Relaxed structures from a DFT study of the reaction N2H4* → 2 NH2* on Ir(111) precovered with 7.8 NH per nm²

They can include metastable forms and reference structures, such as a clean host or a free molecule. Learned potentials proposed many of the starting structures, and made any amorphous part.

A slab (H8Ir96N8), relaxed in rev-vdW-DF2 with the first 64 atoms held:
112
Lattice="10.9144 0 0 -5.4572 9.4522 0 0 0 27.5" pbc="T T F"
Ir 1.364 0.788 6
Ir 4.093 0.788 6
Ir 6.822 0.788 6
Ir 9.55 0.788 6
Ir 0 3.151 6
Ir 2.729 3.151 6
Ir 5.457 3.151 6
Ir 8.186 3.151 6
Ir -1.364 5.514 6
Ir 1.364 5.514 6
Ir 4.093 5.514 6
Ir 6.822 5.514 6
Ir -2.729 7.877 6
Ir 0 7.877 6
Ir 2.729 7.877 6
Ir 5.457 7.877 6
Ir 0 0 8.228
Ir 2.729 0 8.228
Ir 5.457 0 8.228
Ir 8.186 0 8.228
Ir -1.364 2.363 8.228
Ir 1.364 2.363 8.228
Ir 4.093 2.363 8.228
Ir 6.822 2.363 8.228
Ir -2.729 4.726 8.228
Ir 0 4.726 8.228
Ir 2.729 4.726 8.228
Ir 5.457 4.726 8.228
Ir -4.093 7.089 8.228
Ir -1.364 7.089 8.228
Ir 1.364 7.089 8.228
Ir 4.093 7.089 8.228
Ir 0 1.575 10.456
Ir 2.729 1.575 10.456
Ir 5.457 1.575 10.456
Ir 8.186 1.575 10.456
Ir -1.364 3.938 10.456
Ir 1.364 3.938 10.456
Ir 4.093 3.938 10.456
Ir 6.822 3.938 10.456
Ir -2.729 6.301 10.456
Ir 0 6.301 10.456
Ir 2.729 6.301 10.456
Ir 5.457 6.301 10.456
Ir -4.093 8.665 10.456
Ir -1.364 8.665 10.456
Ir 1.364 8.665 10.456
Ir 4.093 8.665 10.456
Ir 1.364 0.788 12.684
Ir 4.093 0.788 12.684
Ir 6.822 0.788 12.684
Ir 9.55 0.788 12.684
Ir 0 3.151 12.684
Ir 2.729 3.151 12.684
Ir 5.457 3.151 12.684
Ir 8.186 3.151 12.684
Ir -1.364 5.514 12.684
Ir 1.364 5.514 12.684
Ir 4.093 5.514 12.684
Ir 6.822 5.514 12.684
Ir -2.729 7.877 12.684
Ir 0 7.877 12.684
Ir 2.729 7.877 12.684
Ir 5.457 7.877 12.684
Ir 2.74 0.017 14.897
Ir 5.452 0.002 14.941
Ir 8.18 0.013 14.906
Ir 4.094 2.344 14.938
Ir 1.356 2.368 14.861
Ir 6.819 2.362 14.876
Ir 9.547 2.361 14.925
Ir -0.002 4.718 14.915
Ir 2.75 4.725 14.897
Ir 5.465 4.705 14.927
Ir 8.176 4.731 14.922
Ir -4.075 7.089 14.932
Ir -1.352 7.088 14.893
Ir 1.357 7.092 14.875
Ir 4.092 7.081 14.881
Ir -5.446 9.445 14.882
Ir -0.023 1.538 17.105
Ir 1.378 3.921 17.073
Ir 2.783 6.326 17.101
Ir 5.436 6.313 17.079
Ir 4.134 8.623 17.053
Ir -1.382 8.686 17.134
Ir 8.241 1.486 17.246
Ir -1.26 3.879 17.194
Ir 4.074 4.023 17.219
Ir 6.834 3.97 17.236
Ir -2.766 6.291 17.237
Ir 0.075 6.3 17.176
Ir -4.151 8.621 17.238
Ir 1.364 8.594 17.18
Ir 5.414 1.524 17.279
Ir 2.74 1.567 17.296
N 6.839 0.683 18.445
N 1.254 0.784 18.448
N 8.264 3.118 18.406
N 2.663 3.244 18.442
N 5.43 3.19 18.432
N -1.299 5.493 18.392
N -2.703 7.899 18.44
N 1.466 7.027 18.458
H 8.283 3.128 19.432
H -1.282 5.477 19.418
H 6.875 0.64 19.47
H 1.214 0.763 19.472
H 5.412 3.218 19.457
H 2.665 3.279 19.467
H 1.455 7.058 19.483
H -2.75 7.903 19.465
